Relaxed structures from a DFT study of the gas-phase reaction MoO2Br2 + B(OH)(OSiH3)2 → MoO2(OB(OSiH3)2)Br + HBr; second reactant: a molecular model of boron's hydroxyl, surface modeled: silica

They can include metastable forms and fragments. Learned potentials proposed many of the starting structures.

A free molecule (1 B, 1 Br, 6 H, 1 Mo, 5 O and 2 Si atoms, singlet), relaxed in ωB97X-D3(BJ):
16
pbc="F F F"
Mo 0.662 -1.572 2.058
Br 2.978 -0.961 2.242
O 0.541 -3.172 2.475
O -0.247 -0.728 3.163
O -0.036 -1.42 0.305
B -0.099 -0.127 -0.189
O 0.449 0.835 0.617
Si 0.587 2.485 0.434
H 1.288 2.976 1.64
H 1.375 2.781 -0.786
H -0.763 3.086 0.33
O -0.654 0.159 -1.39
Si -1.367 -0.877 -2.485
H -1.825 -0.034 -3.612
H -2.517 -1.562 -1.849
H -0.371 -1.87 -2.953

The reactants' complex (1 B, 2 Br, 7 H, 1 Mo, 5 O and 2 Si atoms, singlet), relaxed in ωB97X-D3(BJ):
18
pbc="F F F"
Mo 1.208 -2.369 1.392
Br -0.643 -1.253 2.483
Br 3.536 -1.727 1.702
O 1.22 -3.783 2.251
O 0.828 -2.839 -0.152
O 1.336 -0.142 0.335
H 2.098 0.342 0.679
B 0.317 0.715 -0.088
O 0.486 2.046 0.14
Si -0.575 3.261 -0.275
H 0.054 4.527 0.165
H -1.87 3.061 0.417
H -0.778 3.273 -1.744
O -0.775 0.234 -0.713
Si -1.449 -1.074 -1.476
H -1.88 -2.077 -0.478
H -2.632 -0.549 -2.199
H -0.481 -1.645 -2.439
